Relaxed structures: Pnma Sr2Sn(100) on Pnna SnWO4(010)

1 cell of Sr2Sn(100) on 2 of SnWO4(010), with [010] along [100]; the film is strained by +4.0% and −1.2% in the plane and −1.8% along its normal. The learned potential PET-MAD placed the film on the substrate, for up to three pairs of terminations. DFT then relaxed up to 6 Å on each side of the interface, with the rest of the substrate held and the rest of the film rigid, and the same atoms of each slab alone.

The interface (64 O, 28 Sn, 24 Sr and 16 W atoms), relaxed in r2SCAN+rVV10:
132
Lattice="0 5.5638 0 -9.9595 0 0 0 0 60.48" pbc="T T F"
Sn -6.196 3.904 6.585
Sn -1.216 3.904 6.585
O -5.584 2.086 7.433
O -0.604 2.086 7.433
O -9.495 4.723 7.482
O -4.515 4.723 7.482
O -7.212 3.66 8.522
O -2.232 3.66 8.522
O -7.641 0.748 8.566
O -2.661 0.748 8.566
W -6.26 1.724 9.098
W -1.28 1.724 9.098
W -8.725 4.558 9.141
W -3.746 4.558 9.141
O -5.145 0.427 9.676
O -0.165 0.427 9.676
O -9.7 3.183 9.708
O -4.72 3.183 9.708
O -6.981 2.248 10.769
O -2.001 2.248 10.769
O -7.972 5.019 10.832
O -2.992 5.019 10.832
Sn -8.573 1.391 12
Sn -3.593 1.391 12
Sn -6.366 4.173 12
Sn -1.387 4.173 12
O -6.977 0.553 13.216
O -1.998 0.553 13.216
O -7.962 3.335 13.216
O -2.982 3.335 13.216
O -9.958 2.081 14.359
O -4.978 2.081 14.359
O -4.981 4.863 14.359
O -0.001 4.863 14.359
W -6.225 0.894 14.916
W -1.245 0.894 14.916
W -8.714 3.675 14.916
W -3.735 3.675 14.916
O -7.471 2.081 15.474
O -2.491 2.081 15.474
O -7.468 4.863 15.474
O -2.489 4.863 15.474
O -5.472 0.553 16.617
O -0.492 0.553 16.617
O -9.467 3.335 16.617
O -4.487 3.335 16.617
Sn -8.856 1.391 17.833
Sn -3.877 1.391 17.833
Sn -6.083 4.173 17.833
Sn -1.103 4.173 17.833
O -5.472 2.229 19.049
O -0.492 2.229 19.049
O -9.467 5.011 19.049
O -4.487 5.011 19.049
O -7.471 0.701 20.192
O -2.491 0.701 20.192
O -7.468 3.483 20.192
O -2.489 3.483 20.192
W -6.225 1.888 20.75
W -1.245 1.888 20.75
W -8.714 4.67 20.75
W -3.735 4.67 20.75
O -9.958 0.701 21.307
O -4.978 0.701 21.307
O -4.981 3.483 21.307
O -0.001 3.483 21.307
O -6.977 2.229 22.45
O -1.998 2.229 22.45
O -7.962 5.011 22.45
O -2.982 5.011 22.45
Sn -8.573 1.391 23.667
Sn -3.593 1.391 23.667
Sn -6.366 4.173 23.667
Sn -1.387 4.173 23.667
O -3.035 3.359 24.837
O -6.983 0.564 24.863
O -1.932 0.585 24.868
O -7.988 3.363 24.909
O -4.867 1.917 26.066
O -5.155 4.671 26.064
O -9.827 1.944 26.178
O -0.14 4.687 26.311
W -3.808 3.511 26.539
W -6.248 0.741 26.587
W -1.261 0.765 26.62
W -8.703 3.485 26.629
O -2.337 2.219 27.093
O -2.721 4.972 27.083
O -7.233 2.19 27.155
O -7.597 4.943 27.17
O -5.497 0.437 28.303
O -0.717 0.611 28.446
O -4.336 3.187 28.396
O -9.116 3.157 28.497
Sr -1.5 3.852 28.863
Sr -6.59 3.967 29.244
Sn -4.011 1.316 29.44
Sn -9.184 1.395 29.823
Sn -5.777 1.014 31.73
Sn -0.425 3.405 31.92
Sr -2.403 0.712 32.238
Sr -8.596 0.708 33.284
Sr -5.085 3.676 33.602
Sr -1.054 3.491 35.097
Sn -2.81 0.742 35.694
Sn -7.791 3.527 35.684
Sr -6.04 0.744 36.43
Sr -9.925 0.726 37.595
Sr -3.657 3.538 37.91
Sr -7.543 3.522 39.07
Sn -5.794 0.742 39.811
Sn -0.815 3.518 39.81
Sr -2.564 0.736 40.549
Sr -8.637 0.754 41.71
Sr -4.943 3.508 42.026
Sr -1.062 3.525 43.19
Sn -2.81 0.742 43.934
Sn -7.791 3.527 43.923
Sr -6.04 0.744 44.669
Sr -9.925 0.726 45.834
Sr -3.657 3.538 46.149
Sr -7.543 3.522 47.309
Sn -5.794 0.742 48.05
Sn -0.815 3.518 48.049
Sr -2.564 0.736 48.788
Sr -8.636 0.734 49.985
Sr -4.969 3.517 50.389
Sr -1.188 3.514 51.421
Sn -2.772 0.731 52.089
Sn -7.882 3.513 52.529
Sr -5.79 0.732 53.192
Sr -9.819 0.738 53.818

The strained slab of Pnma Sr2Sn(100) alone (12 Sn and 24 Sr atoms), relaxed in r2SCAN+rVV10:
36
Lattice="0 5.5638 0 -9.9595 0 0 0 0 38.4" pbc="T T F"
Sr -3.669 3.559 7.267
Sr -7.68 3.564 7.87
Sn -5.592 0.781 8.54
Sn -0.759 3.561 9.009
Sr -2.34 0.779 9.647
Sr -8.513 0.78 10.648
Sr -4.848 3.562 11.072
Sr -0.947 3.557 12.319
Sn -2.708 0.778 13.017
Sn -7.689 3.563 13.007
Sr -5.938 0.78 13.752
Sr -9.822 0.762 14.917
Sr -3.555 3.574 15.232
Sr -7.441 3.558 16.392
Sn -5.692 0.778 17.133
Sn -0.713 3.555 17.133
Sr -2.462 0.772 17.871
Sr -8.535 0.79 19.032
Sr -4.841 3.544 19.348
Sr -0.96 3.561 20.513
Sn -7.689 3.563 21.246
Sn -2.708 0.778 21.256
Sr -5.938 0.78 21.991
Sr -9.822 0.762 23.156
Sr -3.555 3.574 23.471
Sr -7.441 3.558 24.631
Sn -5.692 0.778 25.372
Sn -0.713 3.555 25.372
Sr -2.462 0.772 26.11
Sr -8.534 0.77 27.308
Sr -4.867 3.554 27.712
Sr -1.086 3.55 28.743
Sn -2.67 0.768 29.411
Sn -7.78 3.549 29.851
Sr -5.688 0.768 30.514
Sr -9.717 0.774 31.14
